Relaxed structures from a DFT study of dicobalt hexacarbonyl tert-butylacetylene adsorbed on Si0.5Ge0.5(100)-(2×1), with one H on each dimer atom

They can include metastable forms and reference structures, such as a clean host or a free molecule. Learned potentials proposed many of the starting structures, and made any amorphous part.

A slab (C12Co2Ge56H58O6Si56), relaxed in r2SCAN+rVV10 with the first 64 atoms held:
190
Lattice="15.6507 0 0 0 15.6507 0 0 0 35" pbc="T T F"
H 3.106 1.932 5.044
H 12.511 1.949 5.015
H 0.802 1.977 5.049
H 4.72 1.985 5.044
H 7.021 1.953 5.046
H 8.6 1.961 5.017
H 10.97 1.971 5.021
H 14.876 1.952 5.017
H 0.786 5.855 5
H 3.148 5.877 5.029
H 4.722 5.863 5.037
H 7.016 5.871 5.036
H 8.607 5.855 5.006
H 10.966 5.875 5.018
H 12.543 5.861 5.042
H 14.841 5.87 5.036
H 0.775 9.786 5.017
H 3.144 9.796 5.021
H 4.685 9.774 5.015
H 7.051 9.777 5.017
H 8.627 9.803 5.049
H 10.931 9.757 5.044
H 12.545 9.81 5.044
H 14.847 9.778 5.046
H 0.782 13.68 5.006
H 3.14 13.701 5.018
H 4.718 13.687 5.042
H 7.015 13.696 5.036
H 8.612 13.68 5
H 10.973 13.703 5.029
H 12.547 13.688 5.037
H 14.841 13.697 5.036
Si 1.956 1.956 5.959
Si 5.869 1.956 5.959
Ge 9.782 1.956 5.959
Ge 13.694 1.956 5.959
Ge 1.956 5.869 5.959
Si 5.869 5.869 5.959
Ge 9.782 5.869 5.959
Si 13.694 5.869 5.959
Ge 1.956 9.782 5.959
Ge 5.869 9.782 5.959
Si 9.782 9.782 5.959
Si 13.694 9.782 5.959
Ge 1.956 13.694 5.959
Si 5.869 13.694 5.959
Ge 9.782 13.694 5.959
Si 13.694 13.694 5.959
Ge 1.956 0 7.343
Si 5.869 0 7.343
Si 9.782 0 7.343
Si 13.694 0 7.343
Si 1.956 3.913 7.343
Ge 5.869 3.913 7.343
Ge 9.782 3.913 7.343
Ge 13.694 3.913 7.343
Si 1.956 7.825 7.343
Si 5.869 7.825 7.343
Ge 9.782 7.825 7.343
Si 13.694 7.825 7.343
Ge 1.956 11.738 7.343
Ge 5.869 11.738 7.343
Si 9.782 11.738 7.343
Ge 13.694 11.738 7.343
Ge 7.825 0.002 8.722
Ge 0.024 3.92 8.745
Si 11.741 3.94 8.717
Si 3.892 3.965 8.705
Ge -0.001 7.824 8.724
Si 3.914 7.766 8.676
Si 11.766 7.793 8.69
Ge 7.85 11.744 8.742
Si 3.917 11.763 8.713
Si 11.716 11.787 8.702
Si 3.942 15.619 8.686
Si 11.738 15.593 8.673
Ge 7.821 3.955 8.789
Ge 7.794 7.79 8.762
Ge 15.645 11.778 8.787
Ge 15.619 15.618 8.761
Ge 11.758 1.934 9.984
Ge 3.941 1.955 9.984
Ge 3.936 9.759 9.984
Ge 11.763 9.78 9.987
Si 7.803 1.961 10.064
Si 15.628 1.953 10.059
Si 3.938 5.874 10.142
Si 7.803 9.777 10.057
Si 15.628 9.784 10.062
Si 11.762 13.699 10.13
Si 7.792 5.88 10.237
Ge 11.76 5.874 10.178
Ge 15.638 5.876 10.229
Ge 3.936 13.699 10.165
Ge 7.813 13.702 10.221
Si 15.617 13.706 10.227
Ge 1.954 1.926 11.359
Si 5.875 1.936 11.362
Ge 9.775 1.953 11.367
Si 13.695 1.963 11.356
Ge 1.951 9.778 11.362
Si 5.874 9.79 11.358
Ge 9.774 9.754 11.363
Si 13.699 9.758 11.361
Ge 2.01 5.875 11.626
Si 5.843 5.897 11.589
Ge 9.76 5.904 11.645
Ge 1.939 13.729 11.626
Si 5.862 13.694 11.642
Ge 9.836 13.698 11.613
Si 13.665 13.721 11.572
Si 13.688 5.87 11.656
Si 5.871 0.107 12.848
Si 13.704 0.114 12.814
Si 13.674 3.794 12.845
Si 5.882 7.95 12.829
Si 5.852 11.626 12.839
Ge 13.664 11.646 12.845
Si 1.946 0.116 12.905
Ge 9.78 0.105 12.947
Ge 1.979 3.788 12.927
Ge 5.84 3.812 12.862
Ge 9.808 3.809 12.942
Si 13.698 7.938 12.86
Si 9.766 7.952 12.919
Ge 1.985 11.643 12.923
Ge 9.8 11.622 12.925
Ge 1.953 7.941 12.952
Ge 3.923 0.71 14.128
Si 7.772 0.696 14.116
Si 15.626 0.667 14.059
Ge 11.809 0.751 14.149
Ge 15.6 3.111 14.095
Si 3.927 3.152 14.145
Si 11.798 3.194 14.123
Si 7.8 8.526 14.077
Ge 11.749 8.554 14.131
Si 15.6 8.556 14.111
Si 3.97 11.039 14.111
Ge 7.772 10.98 14.125
Si 11.755 10.997 14.134
Ge 15.628 10.997 14.147
Ge 7.801 3.145 14.167
Ge 3.979 8.596 14.151
H 15.576 0.136 15.452
H 7.726 0.159 15.508
H 15.568 3.598 15.547
H 3.965 3.671 15.546
H 11.837 3.723 15.52
H 7.753 7.993 15.471
H 15.562 8.07 15.515
H 11.796 11.524 15.53
H 4.011 11.585 15.5
H 3.962 0.142 15.555
H 11.868 0.203 15.583
H 7.755 3.672 15.611
H 11.774 8.006 15.566
H 4.041 8.059 15.591
H 7.733 11.505 15.57
H 15.582 11.527 15.591
O 1.782 5.983 15.813
O 13.882 5.961 15.914
C 1.587 5.412 16.785
C 14.136 5.407 16.881
O 1.706 1.713 17.433
O 14.044 1.705 17.632
C 1.544 2.79 17.776
H 0.926 7.88 17.842
C 14.228 2.794 17.922
H 14.81 7.879 17.943
Co 1.308 4.487 18.279
Co 14.509 4.5 18.368
C 0.078 8.039 18.511
H 0.096 9.082 18.835
C 2.836 4.71 19.106
C 13.042 4.756 19.289
C 0.124 5.666 19.315
O 3.837 4.824 19.646
C 0.148 7.11 19.72
C 0.136 4.425 19.827
H 2.317 7.26 19.85
O 12.078 4.89 19.89
H 13.658 7.258 20.099
C 1.446 7.376 20.496
C 14.597 7.374 20.64
H 0.167 3.888 20.762
H 1.442 8.4 20.875
H 14.645 8.398 21.017
H 1.548 6.695 21.342
H 14.595 6.693 21.493

A slab (C12Co2Ge56H58O6Si56), relaxed in r2SCAN+rVV10 with the first 64 atoms held:
190
Lattice="15.6507 0 0 0 15.6507 0 0 0 35" pbc="T T F"
H 3.106 1.932 5.044
H 12.511 1.949 5.015
H 0.802 1.977 5.049
H 4.72 1.985 5.044
H 7.021 1.953 5.046
H 8.6 1.961 5.017
H 10.97 1.971 5.021
H 14.876 1.952 5.017
H 0.786 5.855 5
H 3.148 5.877 5.029
H 4.722 5.863 5.037
H 7.016 5.871 5.036
H 8.607 5.855 5.006
H 10.966 5.875 5.018
H 12.543 5.861 5.042
H 14.841 5.87 5.036
H 0.775 9.786 5.017
H 3.144 9.796 5.021
H 4.685 9.774 5.015
H 7.051 9.777 5.017
H 8.627 9.803 5.049
H 10.931 9.757 5.044
H 12.545 9.81 5.044
H 14.847 9.778 5.046
H 0.782 13.68 5.006
H 3.14 13.701 5.018
H 4.718 13.687 5.042
H 7.015 13.696 5.036
H 8.612 13.68 5
H 10.973 13.703 5.029
H 12.547 13.688 5.037
H 14.841 13.697 5.036
Si 1.956 1.956 5.959
Si 5.869 1.956 5.959
Ge 9.782 1.956 5.959
Ge 13.694 1.956 5.959
Ge 1.956 5.869 5.959
Si 5.869 5.869 5.959
Ge 9.782 5.869 5.959
Si 13.694 5.869 5.959
Ge 1.956 9.782 5.959
Ge 5.869 9.782 5.959
Si 9.782 9.782 5.959
Si 13.694 9.782 5.959
Ge 1.956 13.694 5.959
Si 5.869 13.694 5.959
Ge 9.782 13.694 5.959
Si 13.694 13.694 5.959
Ge 1.956 0 7.343
Si 5.869 0 7.343
Si 9.782 0 7.343
Si 13.694 0 7.343
Si 1.956 3.913 7.343
Ge 5.869 3.913 7.343
Ge 9.782 3.913 7.343
Ge 13.694 3.913 7.343
Si 1.956 7.825 7.343
Si 5.869 7.825 7.343
Ge 9.782 7.825 7.343
Si 13.694 7.825 7.343
Ge 1.956 11.738 7.343
Ge 5.869 11.738 7.343
Si 9.782 11.738 7.343
Ge 13.694 11.738 7.343
Ge 7.826 0.001 8.721
Ge 0.025 3.919 8.743
Si 11.74 3.938 8.715
Si 3.892 3.963 8.704
Ge 0 7.825 8.723
Si 3.913 7.767 8.675
Si 11.765 7.793 8.689
Ge 7.851 11.745 8.742
Si 3.915 11.764 8.715
Si 11.716 11.79 8.703
Si 3.94 15.619 8.689
Si 11.739 15.592 8.676
Ge 7.821 3.954 8.788
Ge 7.795 7.79 8.76
Ge 15.646 11.779 8.788
Ge 15.619 15.616 8.762
Ge 11.759 1.933 9.986
Ge 3.938 1.955 9.988
Ge 3.935 9.76 9.985
Ge 11.761 9.782 9.985
Si 7.803 1.959 10.061
Si 15.627 1.952 10.058
Si 3.941 5.874 10.136
Si 7.807 9.776 10.054
Si 15.629 9.784 10.063
Si 11.765 13.699 10.138
Si 7.793 5.88 10.233
Ge 11.755 5.873 10.171
Ge 15.638 5.876 10.224
Ge 3.932 13.699 10.172
Ge 7.816 13.702 10.222
Si 15.616 13.706 10.233
Ge 1.948 1.928 11.363
Si 5.875 1.935 11.361
Ge 9.773 1.952 11.367
Si 13.697 1.964 11.359
Ge 1.951 9.783 11.369
Si 5.878 9.79 11.351
Ge 9.775 9.753 11.365
Si 13.697 9.762 11.357
Ge 2.013 5.872 11.617
Si 5.844 5.896 11.584
Ge 9.758 5.903 11.642
Si 13.684 5.866 11.642
Ge 1.933 13.728 11.64
Si 5.864 13.696 11.641
Ge 9.837 13.696 11.619
Si 13.669 13.72 11.585
Si 5.871 0.108 12.85
Si 13.707 0.12 12.825
Si 13.672 3.798 12.842
Si 5.887 7.949 12.82
Si 13.688 7.932 12.838
Si 5.857 11.625 12.829
Si 1.94 0.123 12.915
Ge 9.779 0.107 12.95
Ge 1.975 3.794 12.928
Ge 5.841 3.814 12.856
Ge 9.806 3.81 12.938
Ge 1.957 7.933 12.949
Si 9.768 7.949 12.919
Ge 1.98 11.64 12.944
Ge 9.805 11.617 12.931
Ge 13.667 11.637 12.857
Ge 3.924 0.716 14.128
Si 7.771 0.7 14.118
Si 15.625 0.693 14.074
Ge 11.806 0.763 14.15
Ge 15.594 3.143 14.115
Si 3.928 3.159 14.137
Si 11.795 3.206 14.121
Si 7.801 8.524 14.075
Ge 11.753 8.54 14.134
Si 15.588 8.524 14.095
Ge 3.989 8.606 14.142
Si 3.982 11.049 14.112
Ge 7.772 10.978 14.125
Si 11.757 10.984 14.144
Ge 7.8 3.149 14.165
Ge 15.624 10.971 14.168
H 7.724 0.164 15.51
H 15.578 0.165 15.469
H 3.968 3.682 15.532
H 11.835 3.744 15.511
H 7.745 7.988 15.469
H 15.53 7.974 15.476
H 11.797 11.511 15.539
H 4.053 11.602 15.494
H 3.961 0.156 15.557
H 11.865 0.215 15.584
H 7.75 3.68 15.608
H 15.55 3.658 15.558
H 11.795 7.971 15.558
H 4.065 8.061 15.579
H 7.724 11.502 15.569
H 15.569 11.488 15.616
H 1.949 6.865 16.092
O 13.896 5.668 16.763
H 4.639 5.827 16.953
C 1.794 6.798 17.159
C 14.861 5.635 17.374
O 2.401 10.37 17.386
O 1.76 2.991 17.675
O 13.998 8.82 17.803
C 1.892 9.45 17.836
C 1.362 4.038 17.91
H 4.06 4.46 17.919
H 4.609 8.186 17.913
C 4.563 5.427 17.967
C 15.069 8.509 18.052
H 5.573 5.261 18.348
Co 0.746 5.631 18.292
C 2.444 6.63 18.319
Co 1.083 8.042 18.482
C 3.815 6.402 18.887
C 4.569 7.741 18.909
H 5.593 7.575 19.251
H 4.091 8.45 19.587
C 0.342 5.398 20.008
C 1.192 8.315 20.243
H 3.253 4.854 20.302
C 3.743 5.83 20.302
H 4.749 5.707 20.707
H 3.187 6.491 20.969
O 0.087 5.274 21.115
O 1.294 8.511 21.364

A slab (C12Co2Ge56H58O6Si56), relaxed in r2SCAN+rVV10 with the first 64 atoms held:
190
Lattice="15.6507 0 0 0 15.6507 0 0 0 35" pbc="T T F"
H 3.106 1.932 5.044
H 12.511 1.949 5.015
H 0.802 1.977 5.049
H 4.72 1.985 5.044
H 7.021 1.953 5.046
H 8.6 1.961 5.017
H 10.97 1.971 5.021
H 14.876 1.952 5.017
H 0.786 5.855 5
H 3.148 5.877 5.029
H 4.722 5.863 5.037
H 7.016 5.871 5.036
H 8.607 5.855 5.006
H 10.966 5.875 5.018
H 12.543 5.861 5.042
H 14.841 5.87 5.036
H 0.775 9.786 5.017
H 3.144 9.796 5.021
H 4.685 9.774 5.015
H 7.051 9.777 5.017
H 8.627 9.803 5.049
H 10.931 9.757 5.044
H 12.545 9.81 5.044
H 14.847 9.778 5.046
H 0.782 13.68 5.006
H 3.14 13.701 5.018
H 4.718 13.687 5.042
H 7.015 13.696 5.036
H 8.612 13.68 5
H 10.973 13.703 5.029
H 12.547 13.688 5.037
H 14.841 13.697 5.036
Si 1.956 1.956 5.959
Si 5.869 1.956 5.959
Ge 9.782 1.956 5.959
Ge 13.694 1.956 5.959
Ge 1.956 5.869 5.959
Si 5.869 5.869 5.959
Ge 9.782 5.869 5.959
Si 13.694 5.869 5.959
Ge 1.956 9.782 5.959
Ge 5.869 9.782 5.959
Si 9.782 9.782 5.959
Si 13.694 9.782 5.959
Ge 1.956 13.694 5.959
Si 5.869 13.694 5.959
Ge 9.782 13.694 5.959
Si 13.694 13.694 5.959
Ge 1.956 0 7.343
Si 5.869 0 7.343
Si 9.782 0 7.343
Si 13.694 0 7.343
Si 1.956 3.913 7.343
Ge 5.869 3.913 7.343
Ge 9.782 3.913 7.343
Ge 13.694 3.913 7.343
Si 1.956 7.825 7.343
Si 5.869 7.825 7.343
Ge 9.782 7.825 7.343
Si 13.694 7.825 7.343
Ge 1.956 11.738 7.343
Ge 5.869 11.738 7.343
Si 9.782 11.738 7.343
Ge 13.694 11.738 7.343
Ge 7.826 0.001 8.722
Ge 0.024 3.921 8.743
Si 11.741 3.941 8.716
Si 3.892 3.966 8.704
Ge -0.001 7.824 8.723
Si 3.914 7.766 8.676
Si 11.766 7.793 8.69
Ge 7.85 11.744 8.742
Si 3.916 11.763 8.714
Si 11.717 11.787 8.704
Si 3.941 15.621 8.688
Si 11.739 15.593 8.675
Ge 7.821 3.956 8.788
Ge 7.795 7.79 8.762
Ge 15.645 11.779 8.787
Ge 15.619 15.618 8.76
Ge 11.759 1.935 9.984
Ge 3.941 1.958 9.985
Ge 3.936 9.758 9.986
Ge 11.762 9.78 9.988
Si 7.805 1.96 10.061
Si 15.629 1.954 10.057
Si 3.94 5.874 10.142
Si 7.804 9.777 10.057
Si 15.627 9.784 10.061
Si 11.763 13.699 10.134
Si 7.791 5.882 10.236
Ge 11.758 5.875 10.175
Ge 15.64 5.877 10.228
Ge 3.936 13.699 10.166
Ge 7.816 13.702 10.221
Si 15.616 13.707 10.227
Ge 1.953 1.937 11.36
Si 5.878 1.937 11.359
Ge 9.775 1.953 11.367
Si 13.698 1.967 11.355
Ge 1.948 9.775 11.363
Si 5.875 9.79 11.358
Ge 9.774 9.755 11.366
Si 13.7 9.76 11.361
Ge 2.012 5.872 11.626
Si 5.843 5.898 11.59
Ge 9.759 5.905 11.643
Si 13.688 5.869 11.65
Ge 1.935 13.729 11.626
Si 5.864 13.694 11.64
Ge 9.838 13.697 11.617
Si 13.668 13.72 11.577
Si 5.876 0.107 12.843
Si 13.705 0.119 12.814
Si 13.679 3.796 12.842
Si 5.882 7.952 12.831
Si 5.854 11.626 12.836
Si 1.951 0.122 12.898
Ge 9.78 0.107 12.949
Ge 1.977 3.791 12.941
Ge 5.841 3.812 12.859
Ge 9.806 3.81 12.939
Si 13.698 7.936 12.854
Si 9.765 7.952 12.92
Ge 1.982 11.64 12.923
Ge 9.8 11.62 12.931
Ge 13.665 11.642 12.852
Ge 1.956 7.937 12.955
Si 15.632 0.692 14.042
Ge 3.93 0.713 14.12
Si 7.772 0.697 14.119
Ge 11.809 0.763 14.148
Ge 15.595 3.144 14.133
Si 3.932 3.157 14.149
Si 11.798 3.206 14.117
Si 7.8 8.527 14.08
Ge 11.751 8.548 14.13
Si 15.598 8.532 14.123
Si 3.97 11.046 14.107
Ge 7.77 10.981 14.131
Si 11.756 10.992 14.141
Ge 7.801 3.146 14.166
Ge 3.981 8.601 14.156
Ge 15.628 10.981 14.151
H 15.597 0.115 15.415
H 3.969 0.126 15.538
H 7.722 0.158 15.51
H 3.981 3.677 15.545
H 11.844 3.744 15.508
H 7.753 7.992 15.473
H 15.552 8.007 15.519
H 11.798 11.518 15.537
H 4.009 11.613 15.485
H 11.87 0.218 15.584
H 7.754 3.676 15.609
H 15.541 3.655 15.58
H 11.789 7.987 15.56
H 4.039 8.061 15.594
H 7.727 11.508 15.573
H 15.587 11.534 15.582
H 1.367 13.63 16.103
H 14.011 13.946 16.253
O 1.829 1.782 17.014
H 14.653 0.601 17.196
C 1.248 13.752 17.17
H 13.868 12.553 17.336
C 13.723 13.632 17.259
H 12.659 13.84 17.393
C 1.905 0.798 17.593
C 0.343 14.055 18.112
O 4.936 14.533 18.139
C 14.318 0.242 18.17
O 15.433 10.31 18.16
O 4.097 11.309 18.19
H 13.252 0.461 18.263
C 0.457 11.215 18.348
C 14.54 14.381 18.324
C 3.815 14.704 18.277
C 3.089 11.813 18.374
Co 2.059 14.946 18.473
Co 1.503 12.574 18.697
H 14.851 0.795 18.945
C 14.08 13.962 19.721
H 14.154 12.881 19.854
H 13.038 14.253 19.872
C 1.781 15.523 20.138
C 1.35 12.584 20.47
H 14.682 14.444 20.494
O 1.573 0.26 21.192
O 1.257 12.599 21.608

A slab (C12Co2Ge56H58O6Si56), relaxed in r2SCAN+rVV10 with the first 64 atoms held:
190
Lattice="15.6507 0 0 0 15.6507 0 0 0 35" pbc="T T F"
H 3.106 1.932 5.044
H 12.511 1.949 5.015
H 0.802 1.977 5.049
H 4.72 1.985 5.044
H 7.021 1.953 5.046
H 8.6 1.961 5.017
H 10.97 1.971 5.021
H 14.876 1.952 5.017
H 0.786 5.855 5
H 3.148 5.877 5.029
H 4.722 5.863 5.037
H 7.016 5.871 5.036
H 8.607 5.855 5.006
H 10.966 5.875 5.018
H 12.543 5.861 5.042
H 14.841 5.87 5.036
H 0.775 9.786 5.017
H 3.144 9.796 5.021
H 4.685 9.774 5.015
H 7.051 9.777 5.017
H 8.627 9.803 5.049
H 10.931 9.757 5.044
H 12.545 9.81 5.044
H 14.847 9.778 5.046
H 0.782 13.68 5.006
H 3.14 13.701 5.018
H 4.718 13.687 5.042
H 7.015 13.696 5.036
H 8.612 13.68 5
H 10.973 13.703 5.029
H 12.547 13.688 5.037
H 14.841 13.697 5.036
Si 1.956 1.956 5.959
Si 5.869 1.956 5.959
Ge 9.782 1.956 5.959
Ge 13.694 1.956 5.959
Ge 1.956 5.869 5.959
Si 5.869 5.869 5.959
Ge 9.782 5.869 5.959
Si 13.694 5.869 5.959
Ge 1.956 9.782 5.959
Ge 5.869 9.782 5.959
Si 9.782 9.782 5.959
Si 13.694 9.782 5.959
Ge 1.956 13.694 5.959
Si 5.869 13.694 5.959
Ge 9.782 13.694 5.959
Si 13.694 13.694 5.959
Ge 1.956 0 7.343
Si 5.869 0 7.343
Si 9.782 0 7.343
Si 13.694 0 7.343
Si 1.956 3.913 7.343
Ge 5.869 3.913 7.343
Ge 9.782 3.913 7.343
Ge 13.694 3.913 7.343
Si 1.956 7.825 7.343
Si 5.869 7.825 7.343
Ge 9.782 7.825 7.343
Si 13.694 7.825 7.343
Ge 1.956 11.738 7.343
Ge 5.869 11.738 7.343
Si 9.782 11.738 7.343
Ge 13.694 11.738 7.343
Ge 0.025 3.918 8.743
Si 11.74 3.939 8.715
Si 3.892 3.963 8.703
Ge -0.001 7.824 8.722
Si 3.914 7.767 8.675
Si 11.765 7.793 8.689
Ge 7.85 11.744 8.743
Si 3.915 11.763 8.715
Si 11.717 11.788 8.704
Si 3.94 15.619 8.689
Ge 7.826 15.649 8.721
Si 11.739 15.593 8.676
Ge 7.821 3.955 8.787
Ge 7.795 7.791 8.761
Ge 15.646 11.779 8.788
Ge 15.62 15.617 8.762
Ge 11.759 1.935 9.985
Ge 3.938 1.955 9.987
Ge 3.935 9.758 9.986
Ge 11.761 9.779 9.987
Si 7.808 1.958 10.057
Si 15.629 1.952 10.06
Si 3.94 5.873 10.137
Si 7.803 9.777 10.057
Si 15.627 9.784 10.061
Si 11.763 13.698 10.136
Si 7.794 5.881 10.231
Ge 11.757 5.873 10.173
Ge 15.638 5.875 10.225
Ge 3.933 13.699 10.171
Ge 7.814 13.701 10.224
Si 15.617 13.706 10.232
Ge 1.951 1.933 11.368
Si 5.88 1.934 11.352
Ge 9.775 1.951 11.367
Si 13.697 1.966 11.356
Ge 1.948 9.775 11.363
Si 5.874 9.79 11.359
Ge 9.773 9.754 11.364
Si 13.698 9.759 11.36
Ge 2.011 5.87 11.617
Si 5.847 5.899 11.58
Ge 9.759 5.902 11.641
Si 13.686 5.866 11.647
Ge 1.935 13.729 11.638
Si 5.861 13.692 11.644
Ge 9.837 13.697 11.619
Si 13.668 13.719 11.581
Si 5.876 0.109 12.842
Si 13.701 0.12 12.816
Ge 5.849 3.814 12.842
Si 13.677 3.795 12.845
Si 5.883 7.947 12.826
Si 13.696 7.931 12.848
Si 5.85 11.623 12.842
Si 1.942 0.124 12.916
Ge 1.976 3.796 12.937
Ge 9.809 3.808 12.939
Ge 1.954 7.931 12.947
Si 9.765 7.949 12.916
Ge 1.98 11.635 12.932
Ge 9.801 11.618 12.93
Ge 13.662 11.639 12.854
Ge 9.783 0.106 12.952
Ge 3.934 0.735 14.118
Si 7.772 0.7 14.116
Si 15.617 0.695 14.059
Ge 15.597 3.147 14.133
Si 3.942 3.179 14.135
Si 11.798 3.201 14.122
Si 7.8 8.522 14.077
Ge 11.75 8.544 14.126
Si 15.597 8.52 14.114
Si 3.967 11.027 14.111
Ge 7.771 10.976 14.128
Si 11.754 10.988 14.143
Ge 15.624 10.966 14.148
Ge 11.809 0.757 14.157
Ge 7.8 3.149 14.161
Ge 3.979 8.585 14.15
H 15.558 0.146 15.442
H 3.989 0.169 15.548
H 7.717 0.162 15.509
H 4.014 3.713 15.522
H 11.842 3.747 15.51
H 7.752 7.987 15.47
H 15.551 7.993 15.51
H 11.791 11.507 15.54
H 4.007 11.568 15.5
H 11.87 0.204 15.587
H 7.746 3.68 15.604
H 15.549 3.658 15.582
H 4.038 8.044 15.587
H 11.788 7.978 15.554
H 7.727 11.501 15.573
H 15.576 11.492 15.587
H 1.914 14.578 16.096
O 13.873 13.378 16.871
H 4.637 13.582 16.929
C 1.779 14.523 17.166
O 2.362 2.456 17.363
C 14.854 13.347 17.455
O 1.784 10.728 17.674
O 13.983 0.881 17.816
C 1.867 1.533 17.824
H 4.592 0.298 17.855
C 1.383 11.77 17.928
H 4.085 12.22 17.917
C 4.579 13.192 17.948
C 15.057 0.576 18.062
H 5.596 13.041 18.317
Co 0.764 13.356 18.33
C 2.45 14.375 18.317
Co 1.076 0.123 18.486
C 3.833 14.171 18.866
C 4.572 15.517 18.858
H 5.603 15.367 19.186
H 4.097 0.58 19.534
C 0.407 13.121 20.057
C 1.194 0.41 20.245
H 3.316 12.634 20.31
C 3.789 13.617 20.29
H 4.802 13.517 20.683
H 3.232 14.279 20.955
O 0.184 12.995 21.17
O 1.298 0.615 21.363

A slab (Ge56H48Si56), relaxed in r2SCAN+rVV10 with the first 64 atoms held:
160
Lattice="15.6507 0 0 0 15.6507 0 0 0 28" pbc="T T F"
H 3.106 1.932 5.044
H 12.511 1.949 5.015
H 0.802 1.977 5.049
H 4.72 1.985 5.044
H 7.021 1.953 5.046
H 8.6 1.961 5.017
H 10.97 1.971 5.021
H 14.876 1.952 5.017
H 0.786 5.855 5
H 3.148 5.877 5.029
H 4.722 5.863 5.037
H 7.016 5.871 5.036
H 8.607 5.855 5.006
H 10.966 5.875 5.018
H 12.543 5.861 5.042
H 14.841 5.87 5.036
H 0.775 9.786 5.017
H 3.144 9.796 5.021
H 4.685 9.774 5.015
H 7.051 9.777 5.017
H 8.627 9.803 5.049
H 10.931 9.757 5.044
H 12.545 9.81 5.044
H 14.847 9.778 5.046
H 0.782 13.68 5.006
H 3.14 13.701 5.018
H 4.718 13.687 5.042
H 7.015 13.696 5.036
H 8.612 13.68 5
H 10.973 13.703 5.029
H 12.547 13.688 5.037
H 14.841 13.697 5.036
Si 1.956 1.956 5.959
Si 5.869 1.956 5.959
Ge 9.782 1.956 5.959
Ge 13.694 1.956 5.959
Ge 1.956 5.869 5.959
Si 5.869 5.869 5.959
Ge 9.782 5.869 5.959
Si 13.694 5.869 5.959
Ge 1.956 9.782 5.959
Ge 5.869 9.782 5.959
Si 9.782 9.782 5.959
Si 13.694 9.782 5.959
Ge 1.956 13.694 5.959
Si 5.869 13.694 5.959
Ge 9.782 13.694 5.959
Si 13.694 13.694 5.959
Ge 1.956 0 7.343
Si 5.869 0 7.343
Si 9.782 0 7.343
Si 13.694 0 7.343
Si 1.956 3.913 7.343
Ge 5.869 3.913 7.343
Ge 9.782 3.913 7.343
Ge 13.694 3.913 7.343
Si 1.956 7.825 7.343
Si 5.869 7.825 7.343
Ge 9.782 7.825 7.343
Si 13.694 7.825 7.343
Ge 1.956 11.738 7.343
Ge 5.869 11.738 7.343
Si 9.782 11.738 7.343
Ge 13.694 11.738 7.343
Ge 7.825 0 8.722
Ge 0.024 3.919 8.742
Si 11.741 3.939 8.716
Si 3.892 3.963 8.704
Ge -0.001 7.825 8.722
Si 3.914 7.767 8.676
Si 11.766 7.793 8.689
Ge 7.85 11.744 8.742
Si 3.915 11.764 8.716
Si 11.717 11.789 8.704
Si 3.94 15.619 8.689
Si 11.739 15.593 8.676
Ge 7.821 3.954 8.787
Ge 7.795 7.791 8.761
Ge 15.646 11.78 8.787
Ge 15.619 15.616 8.761
Ge 11.761 1.934 9.986
Ge 3.938 1.955 9.987
Ge 3.935 9.759 9.986
Ge 11.763 9.78 9.988
Si 7.803 1.959 10.06
Si 15.629 1.952 10.057
Si 3.94 5.874 10.137
Si 7.803 9.777 10.056
Si 15.629 9.784 10.061
Si 11.765 13.699 10.137
Si 7.792 5.881 10.232
Ge 11.758 5.874 10.172
Ge 15.639 5.876 10.223
Ge 3.932 13.699 10.172
Ge 7.813 13.701 10.223
Si 15.617 13.706 10.232
Ge 1.949 1.928 11.363
Si 5.876 1.935 11.36
Ge 9.774 1.952 11.365
Si 13.7 1.965 11.358
Ge 1.949 9.778 11.365
Si 5.875 9.79 11.358
Ge 9.774 9.754 11.363
Si 13.701 9.76 11.36
Ge 2.011 5.872 11.617
Si 5.845 5.896 11.584
Ge 9.758 5.904 11.639
Si 13.687 5.868 11.645
Ge 1.934 13.729 11.639
Si 5.862 13.693 11.645
Ge 9.837 13.697 11.617
Si 13.67 13.722 11.584
Si 5.872 0.108 12.848
Si 13.709 0.122 12.825
Si 13.677 3.798 12.841
Si 5.884 7.947 12.825
Si 13.697 7.933 12.848
Si 5.852 11.623 12.841
Si 1.94 0.124 12.915
Ge 9.78 0.107 12.948
Ge 1.976 3.793 12.928
Ge 5.843 3.813 12.855
Ge 9.805 3.81 12.935
Ge 1.955 7.932 12.948
Si 9.765 7.949 12.915
Ge 1.98 11.636 12.935
Ge 9.801 11.619 12.928
Ge 13.669 11.639 12.855
Ge 3.925 0.719 14.125
Si 7.772 0.699 14.117
Si 15.626 0.698 14.075
Ge 11.806 0.763 14.148
Si 3.93 3.162 14.137
Si 11.796 3.207 14.115
Ge 15.598 3.151 14.127
Si 7.801 8.523 14.075
Ge 11.75 8.544 14.125
Si 15.597 8.524 14.116
Ge 3.981 8.589 14.148
Si 3.971 11.032 14.115
Ge 7.773 10.976 14.126
Si 11.756 10.988 14.138
Ge 7.801 3.148 14.163
Ge 15.627 10.973 14.164
H 7.725 0.163 15.509
H 15.579 0.161 15.468
H 3.97 3.685 15.534
H 11.839 3.749 15.505
H 7.753 7.987 15.468
H 15.551 7.988 15.509
H 11.795 11.511 15.535
H 4.014 11.575 15.504
H 3.963 0.156 15.554
H 11.866 0.219 15.584
H 7.754 3.679 15.606
H 15.558 3.675 15.571
H 4.04 8.044 15.584
H 11.788 7.981 15.553
H 7.733 11.5 15.571
H 15.58 11.504 15.606
